Relaxed structures from a DFT study of Pb on Si's site at the 30° Shockley partial in Si (Fd-3m)

They can include metastable forms and reference structures, such as a clean host or a free molecule. Learned potentials proposed many of the starting structures, and made any amorphous part.

The defect in the dipole's cell (PbSi575, charge -2), relaxed in r2SCAN:
576
Lattice="20.5541 -18.8822 0.9265 19.5229 18.8822 -0.7957 0 0 15.3992" pbc="T T T"
Si 11.99 9.027 -0.318
Si 27.563 9.828 -0.266
Si 16.495 5.886 -0.157
Si 25.375 6.673 -0.18
Si 25.358 9.022 -0.187
Si 14.232 9.802 -0.204
Si 14.26 12.167 -0.179
Si 21.011 2.74 -0.052
Si 16.548 3.531 -0.089
Si 23.217 3.532 -0.078
Si 23.165 5.884 -0.132
Si 18.719 6.667 -0.13
Si 18.702 9.023 -0.145
Si 20.926 9.806 -0.14
Si 20.938 12.163 -0.109
Si 16.501 12.95 -0.119
Si 23.157 12.949 -0.133
Si 23.196 15.305 -0.065
Si 16.564 15.309 -0.043
Si 18.807 16.105 -0.016
Si 12.385 -0.413 0.149
Si 18.912 -0.4 0.084
Si 14.555 0.388 0.076
Si 21.115 0.387 0.061
Si 16.846 -3.539 0.215
Si 19.054 -2.752 0.189
Si 12.43 -2.78 0.275
Si 25.749 -2.751 0.262
Si 28.082 -6.669 0.409
Si 10.29 -6.034 0.44
Si 10.29 -3.725 0.442
Si 30.319 -5.845 0.511
Si 30.315 -3.458 0.455
Si 8.049 -6.723 0.557
Si 5.88 -2.773 0.674
Si 32.59 -2.721 0.819
Si 5.96 -0.393 0.852
Si 3.796 0.408 0.942
Si 39.578 -0.412 1.074
Si 37.396 0.397 1.129
Si 4.071 2.763 1.167
Si 6.339 3.528 1.249
Si 32.817 -0.377 1.262
Si 6.382 5.892 1.326
Si 33.115 3.608 1.428
Si 33.134 5.948 1.477
Si 8.631 6.646 1.522
Si 28.683 6.747 1.623
Si 28.681 9.078 1.64
Si 10.876 9.837 1.582
Si 9.194 -0.624 1.722
Si 10.953 2.692 1.681
Si 30.903 2.884 1.655
Si 13.134 5.877 1.679
Si 26.494 5.904 1.737
Si 15.355 9.025 1.733
Si 24.249 9.801 1.747
Si 24.335 2.747 1.849
Si 13.175 3.516 1.762
Si 26.534 3.55 1.788
Si 19.836 5.881 1.803
Si 15.365 6.664 1.754
Si 22.052 6.665 1.793
Si 22.033 9.018 1.782
Si 17.586 9.807 1.778
Si 24.253 12.149 1.774
Si 17.607 12.166 1.808
Si 19.837 12.951 1.826
Si 17.674 2.742 1.858
Si 19.89 3.527 1.862
Si 19.892 15.308 1.9
Si 22.118 16.105 1.885
Si 15.599 -0.402 2.047
Si 22.247 -0.403 1.987
Si 28.817 -0.38 1.953
Si 11.253 0.368 2.046
Si 17.802 0.39 2.006
Si 24.442 0.393 1.956
Si 17.972 -16.114 2.095
Si 20.197 -15.318 2.081
Si 20.178 -3.539 2.123
Si 15.732 -2.755 2.139
Si 22.394 -2.755 2.129
Si 20.246 -12.962 2.156
Si 15.824 -12.157 2.206
Si 22.476 -12.179 2.174
Si 15.825 -9.808 2.235
Si 22.492 -9.821 2.206
Si 18.042 -9.028 2.2
Si 18.019 -6.675 2.19
Si 24.71 -6.681 2.232
Si 20.236 -5.893 2.182
Si 13.534 -3.553 2.202
Si 26.895 -3.53 2.226
Si 30.882 0.618 2.246
Si 24.724 -9.043 2.254
Si 13.576 -5.904 2.252
Si 26.94 -5.892 2.308
Si 9.175 -2.883 2.333
Si 29.119 -2.707 2.311
Si 29.201 -9.855 2.406
Si 11.387 -9.058 2.352
Si 11.378 -6.721 2.377
Si 31.446 -6.665 2.466
Si 6.941 -5.953 2.501
Si 6.965 -3.615 2.549
Si 33.696 -5.907 2.656
Si 33.74 -3.541 2.728
Si 7.264 0.364 2.701
Si 36.011 -2.774 2.81
Si 2.735 -0.409 2.864
Si 0.549 0.398 2.914
Si 36.294 -0.419 3.029
Si 34.126 0.383 3.111
Si 7.485 2.704 3.157
Si 34.2 2.765 3.303
Si 32.026 6.718 3.422
Si 9.755 3.433 3.54
Si 29.785 3.721 3.544
Si 9.755 5.823 3.479
Si 29.783 6.032 3.544
Si 11.99 9.027 3.533
Si 11.989 6.648 3.579
Si 14.228 9.812 3.644
Si 27.573 9.826 3.589
Si 14.315 2.734 3.728
Si 27.644 2.773 3.712
Si 16.49 5.88 3.694
Si 23.171 5.886 3.717
Si 18.715 6.665 3.721
Si 25.381 6.679 3.669
Si 18.702 9.022 3.705
Si 25.362 9.029 3.663
Si 20.926 9.807 3.71
Si 14.25 12.181 3.668
Si 20.945 12.164 3.739
Si 16.493 12.953 3.734
Si 23.167 12.95 3.715
Si 27.688 0.405 3.847
Si 21.016 2.742 3.797
Si 16.541 3.523 3.764
Si 23.222 3.533 3.771
Si 16.549 15.312 3.81
Si 23.219 15.307 3.781
Si 18.79 16.105 3.836
Si 18.944 -0.398 3.925
Si 25.514 -0.399 3.913
Si 21.142 0.389 3.906
Si 21.284 -16.116 3.998
Si 16.886 -15.314 4.042
Si 23.525 -15.322 4.026
Si 19.058 -2.752 4.038
Si 14.444 0.385 3.956
Si 16.92 -12.958 4.113
Si 23.583 -12.963 4.102
Si 19.141 -12.173 4.089
Si 19.15 -9.817 4.121
Si 21.374 -9.035 4.128
Si 21.355 -6.679 4.114
Si 16.907 -5.894 4.116
Si 23.58 -5.899 4.142
Si 16.852 -3.542 4.063
Si 23.524 -3.543 4.074
Si 12.423 -2.775 4.133
Si 25.743 -2.745 4.115
Si 12.233 -0.43 4.055
Si 25.825 -12.189 4.169
Si 12.509 -9.832 4.246
Si 25.849 -9.822 4.191
Si 14.715 -9.029 4.169
Si 14.697 -6.681 4.164
Si 28.088 -9.04 4.304
Si 28.091 -6.661 4.257
Si 10.246 -5.911 4.298
Si 10.231 -3.55 4.307
Si 30.339 -3.454 4.292
Si 8.043 -6.713 4.412
Si 30.329 -5.842 4.354
Si 5.922 -2.791 4.516
Si 6.145 -0.431 4.641
Si 32.626 -2.735 4.651
Si 3.941 0.391 4.747
Si 30.929 0.612 4.712
Si 39.505 -0.409 4.95
Si 32.987 -0.402 5.007
Si 37.314 0.395 5.008
Si 4.091 2.755 5.006
Si 6.354 3.519 5.083
Si 33.132 3.613 5.249
Si 6.392 5.887 5.167
Si 33.14 5.951 5.323
Si 30.929 2.867 5.371
Si 8.637 6.647 5.366
Si 10.876 9.841 5.431
Si 10.925 2.678 5.548
Si 13.124 5.867 5.532
Si 28.686 6.734 5.5
Si 28.683 9.069 5.503
Si 13.159 3.501 5.617
Si 26.531 3.55 5.636
Si 26.491 5.903 5.59
Si 15.358 6.658 5.602
Si 22.053 6.666 5.641
Si 15.353 9.02 5.577
Si 22.031 9.017 5.632
Si 17.585 9.804 5.626
Si 24.247 9.799 5.599
Si 24.248 12.147 5.63
Si 28.978 -0.356 5.695
Si 17.678 2.743 5.706
Si 24.333 2.748 5.703
Si 19.893 3.529 5.711
Si 19.836 5.882 5.652
Si 17.609 12.163 5.653
Si 19.839 12.951 5.671
Si 19.897 15.308 5.74
Si 22.126 16.107 5.723
Si 17.82 0.392 5.83
Si 24.428 0.394 5.828
Si 20.188 -15.319 5.936
Si 15.627 -0.404 5.854
Si 22.236 -0.403 5.854
Si 17.96 -16.117 5.952
Si 20.241 -12.961 6.008
Si 22.471 -12.174 6.027
Si 18.019 -6.675 6.043
Si 20.236 -5.893 6.033
Si 20.177 -3.539 5.975
Si 15.736 -2.756 5.981
Si 22.391 -2.755 5.98
Si 11.1 0.349 5.997
Si 15.827 -12.155 6.051
Si 15.826 -9.806 6.085
Si 22.492 -9.815 6.056
Si 18.043 -9.027 6.051
Si 24.726 -9.035 6.104
Si 24.719 -6.672 6.081
Si 13.58 -5.909 6.093
Si 13.54 -3.557 6.05
Si 26.916 -3.51 6.07
Si 29.153 -2.687 6.141
Si 11.387 -9.066 6.175
Si 11.382 -6.729 6.177
Si 26.952 -5.878 6.155
Si 29.203 -9.854 6.254
Si 31.443 -6.66 6.319
Si 9.148 -2.87 6.313
Si 6.933 -5.952 6.358
Si 6.946 -3.617 6.43
Si 33.69 -5.902 6.513
Si 33.733 -3.535 6.592
Si 35.997 -2.768 6.67
Si 2.791 -0.406 6.654
Si 0.601 0.398 6.713
Si 7.101 0.394 6.657
Si 36.178 -0.404 6.917
Si 9.151 -0.619 6.97
Si 33.977 0.417 7.008
Si 7.455 2.723 7.027
Si 34.164 2.781 7.157
Si 9.748 5.829 7.332
Si 32.027 6.719 7.269
Si 9.739 3.442 7.396
Si 29.837 3.568 7.365
Si 29.821 5.924 7.377
Si 11.985 6.649 7.43
Si 11.99 9.028 7.382
Si 27.561 9.833 7.432
Si 16.494 5.887 7.543
Si 25.375 6.671 7.521
Si 25.358 9.021 7.513
Si 14.231 9.803 7.489
Si 14.259 12.168 7.508
Si 27.82 0.418 7.627
Si 14.329 2.734 7.574
Si 21.011 2.74 7.648
Si 27.651 2.767 7.552
Si 16.547 3.532 7.612
Si 23.219 3.532 7.622
Si 23.164 5.884 7.568
Si 18.718 6.668 7.571
Si 18.701 9.024 7.556
Si 20.925 9.807 7.561
Si 20.937 12.164 7.592
Si 23.156 12.95 7.568
Si 16.5 12.95 7.578
Si 23.195 15.306 7.636
Si 25.611 -0.395 7.722
Si 16.562 15.31 7.652
Si 18.805 16.105 7.679
Si 21.295 -16.116 7.84
Si 18.908 -0.401 7.782
Si 14.554 0.388 7.777
Si 21.109 0.387 7.758
Si 16.866 -15.317 7.896
Si 23.535 -15.324 7.865
Si 23.588 -12.965 7.945
Si 19.136 -12.174 7.941
Si 16.845 -3.54 7.915
Si 23.532 -3.537 7.92
Si 19.051 -2.753 7.888
Si 12.384 -0.413 7.85
Si 16.912 -12.959 7.964
Si 25.83 -12.195 8.012
Si 19.151 -9.817 7.971
Si 25.85 -9.826 8.038
Si 14.71 -9.033 8.02
Si 21.375 -9.034 7.978
Si 14.687 -6.683 8.016
Si 21.36 -6.677 7.963
Si 16.898 -5.893 7.967
Si 23.586 -5.894 7.99
Si 12.43 -2.779 7.976
Si 25.756 -2.742 7.957
Si 12.495 -9.816 8.096
Si 28.088 -6.661 8.107
Si 10.29 -6.033 8.139
Si 10.29 -3.724 8.142
Si 30.327 -3.446 8.146
Si 28.088 -9.04 8.153
Si 30.323 -5.837 8.207
Si 8.047 -6.719 8.257
Si 5.879 -2.771 8.375
Si 32.603 -2.728 8.518
Si 5.959 -0.391 8.553
Si 3.794 0.409 8.642
Si 39.575 -0.409 8.756
Si 37.391 0.398 8.798
Si 32.849 -0.385 8.928
Si 4.07 2.763 8.866
Si 6.339 3.528 8.949
Si 6.382 5.893 9.025
Si 33.115 3.609 9.123
Si 33.135 5.949 9.176
Si 8.631 6.647 9.221
Si 30.901 2.892 9.324
Si 28.69 6.734 9.298
Si 28.683 9.069 9.327
Si 10.875 9.841 9.281
Si 9.193 -0.624 9.424
Si 10.953 2.693 9.381
Si 13.133 5.878 9.379
Si 26.499 5.897 9.433
Si 15.353 9.028 9.43
Si 24.249 9.8 9.447
Si 24.342 2.746 9.546
Si 13.175 3.516 9.463
Si 26.544 3.541 9.487
Si 19.836 5.881 9.503
Si 15.364 6.667 9.453
Si 22.053 6.665 9.494
Si 22.033 9.018 9.482
Si 17.585 9.809 9.478
Si 24.253 12.149 9.474
Si 17.604 12.168 9.508
Si 19.834 12.953 9.526
Si 28.82 -0.382 9.622
Si 24.453 0.392 9.628
Si 17.674 2.742 9.558
Si 19.89 3.527 9.562
Si 19.888 15.31 9.599
Si 22.114 16.106 9.584
Si 15.599 -0.402 9.748
Si 22.254 -0.403 9.673
Si 11.253 0.368 9.747
Si 17.802 0.391 9.707
Si 17.968 -16.115 9.793
Si 20.194 -15.319 9.779
Si 20.18 -3.539 9.821
Si 15.732 -2.755 9.838
Si 22.395 -2.754 9.824
Si 30.895 0.613 9.768
Si 20.246 -12.962 9.854
Si 15.824 -12.156 9.905
Si 22.476 -12.179 9.873
Si 15.825 -9.808 9.933
Si 22.492 -9.82 9.904
Si 18.042 -9.027 9.899
Si 18.02 -6.675 9.889
Si 24.713 -6.68 9.93
Si 20.237 -5.893 9.879
Si 13.534 -3.553 9.901
Si 26.899 -3.526 9.921
Si 11.387 -9.061 10.049
Si 24.725 -9.042 9.952
Si 13.576 -5.905 9.95
Si 26.943 -5.888 10.007
Si 9.174 -2.884 10.034
Si 29.124 -2.703 10.002
Si 29.201 -9.854 10.104
Si 11.379 -6.723 10.075
Si 31.445 -6.659 10.165
Si 6.941 -5.953 10.201
Si 6.964 -3.615 10.25
Si 33.701 -5.922 10.349
Si 33.755 -3.565 10.419
Si 7.262 0.364 10.402
Si 36.017 -2.773 10.509
Si 2.725 -0.407 10.56
Si 0.535 0.398 10.609
Si 36.32 -0.416 10.707
Si 34.161 0.386 10.779
Si 7.484 2.705 10.857
Si 34.19 2.767 11.007
Si 32.027 6.718 11.121
Si 9.754 3.433 11.239
Si 29.782 3.73 11.226
Si 9.755 5.824 11.178
Si 29.778 6.038 11.227
Si 11.989 9.028 11.232
Si 11.989 6.649 11.278
Si 14.228 9.811 11.345
Si 27.578 9.816 11.283
Si 14.316 2.733 11.427
Si 27.649 2.762 11.417
Si 16.489 5.882 11.393
Si 23.175 5.884 11.415
Si 18.715 6.665 11.42
Si 25.386 6.676 11.366
Si 18.701 9.022 11.404
Si 25.364 9.026 11.361
Si 20.925 9.807 11.41
Si 14.25 12.179 11.371
Si 20.943 12.165 11.439
Si 16.492 12.954 11.435
Si 23.166 12.951 11.415
Si 27.667 0.387 11.528
Si 21.019 2.742 11.495
Si 16.54 3.525 11.464
Si 23.226 3.53 11.468
Si 16.548 15.314 11.513
Si 23.217 15.308 11.48
Si 18.788 16.107 11.537
Si 18.951 -0.398 11.622
Si 25.495 -0.405 11.593
Si 21.153 0.389 11.599
Si 21.28 -16.116 11.696
Si 16.878 -15.315 11.743
Si 23.523 -15.323 11.725
Si 19.061 -2.751 11.736
Si 14.445 0.385 11.656
Si 16.921 -12.956 11.812
Si 23.581 -12.964 11.801
Si 19.141 -12.174 11.788
Si 19.15 -9.816 11.82
Si 21.373 -9.037 11.826
Si 21.353 -6.68 11.812
Si 16.909 -5.893 11.815
Si 23.577 -5.903 11.84
Si 16.854 -3.541 11.762
Si 23.522 -3.547 11.771
Si 12.423 -2.776 11.832
Si 25.739 -2.751 11.81
Si 12.234 -0.431 11.755
Si 25.824 -12.19 11.867
Si 12.51 -9.832 11.945
Si 25.848 -9.823 11.89
Si 14.717 -9.027 11.868
Si 14.698 -6.679 11.863
Si 28.088 -9.04 12.003
Si 28.091 -6.661 11.957
Si 10.247 -5.913 11.997
Si 10.231 -3.552 12.006
Si 30.338 -3.439 11.994
Si 8.046 -6.721 12.109
Si 30.33 -5.833 12.055
Si 5.92 -2.792 12.216
Si 6.139 -0.43 12.34
Si 32.658 -2.788 12.354
Si 3.932 0.391 12.447
Pb 30.954 0.562 12.495
Si 33.248 -0.532 12.714
Si 39.498 -0.407 12.652
Si 37.305 0.394 12.713
Si 4.089 2.755 12.706
Si 6.352 3.518 12.782
Si 6.39 5.886 12.866
Si 33.154 3.656 12.96
Si 33.162 5.984 13.025
Si 30.927 3.067 13.122
Si 8.635 6.646 13.066
Si 10.874 9.841 13.131
Si 10.925 2.678 13.247
Si 13.124 5.867 13.231
Si 28.69 6.727 13.2
Si 28.685 9.063 13.203
Si 13.159 3.501 13.317
Si 26.53 3.55 13.333
Si 19.838 5.881 13.35
Si 26.493 5.902 13.289
Si 15.358 6.659 13.303
Si 22.055 6.664 13.339
Si 15.352 9.021 13.279
Si 22.033 9.016 13.33
Si 17.585 9.804 13.326
Si 24.248 9.798 13.296
Si 24.249 12.146 13.328
Si 17.679 2.743 13.404
Si 24.333 2.746 13.403
Si 19.894 3.527 13.409
Si 17.608 12.164 13.354
Si 19.839 12.952 13.372
Si 19.896 15.309 13.441
Si 22.125 16.107 13.424
Si 28.767 -0.458 13.465
Si 17.826 0.391 13.528
Si 24.435 0.393 13.528
Si 20.184 -15.321 13.635
Si 15.632 -0.404 13.553
Si 22.241 -0.402 13.553
Si 17.955 -16.118 13.651
Si 20.237 -12.965 13.707
Si 22.467 -12.181 13.726
Si 18.023 -6.668 13.743
Si 20.239 -5.889 13.732
Si 13.541 -3.557 13.75
Si 20.18 -3.536 13.674
Si 15.738 -2.756 13.68
Si 22.394 -2.754 13.679
Si 11.1 0.348 13.695
Si 15.845 -12.132 13.751
Si 15.836 -9.79 13.785
Si 22.485 -9.824 13.755
Si 18.05 -9.017 13.751
Si 24.718 -9.049 13.804
Si 24.702 -6.691 13.78
Si 13.581 -5.909 13.793
Si 26.884 -3.554 13.771
Si 11.388 -9.067 13.874
Si 11.382 -6.73 13.876
Si 26.931 -5.91 13.855
Si 29.11 -2.752 13.854
Si 29.202 -9.855 13.953
Si 31.441 -6.659 14.02
Si 9.148 -2.872 14.011
Si 6.935 -5.957 14.056
Si 6.947 -3.62 14.128
Si 33.692 -5.916 14.225
Si 33.739 -3.553 14.311
Si 35.999 -2.768 14.377
Si 2.784 -0.405 14.356
Si 0.592 0.398 14.419
Si 7.099 0.393 14.355
Si 36.199 -0.406 14.65
Si 9.15 -0.619 14.666
Si 34.002 0.411 14.749
Si 7.455 2.723 14.727
Si 34.165 2.782 14.859
Si 9.748 5.829 15.032
Si 32.028 6.725 14.973
Si 9.739 3.442 15.096
Si 29.818 3.605 15.119
Si 29.812 5.952 15.106
Si 11.985 6.649 15.129
Si 14.329 2.733 15.273
Si 27.641 2.773 15.256
Si 27.77 0.423 15.387
Si 21.293 -16.116 15.54
Si 25.578 -0.4 15.452
Si 16.867 -15.317 15.597
Si 23.534 -15.326 15.565
Si 23.586 -12.967 15.645
Si 19.137 -12.175 15.642
Si 23.526 -3.541 15.622
Si 16.914 -12.958 15.665
Si 25.829 -12.198 15.712
Si 19.15 -9.817 15.672
Si 25.847 -9.83 15.738
Si 14.712 -9.029 15.721
Si 21.374 -9.036 15.678
Si 14.688 -6.681 15.717
Si 21.357 -6.679 15.664
Si 16.9 -5.891 15.667
Si 23.582 -5.899 15.691
Si 12.496 -9.812 15.798
Si 28.086 -9.046 15.854
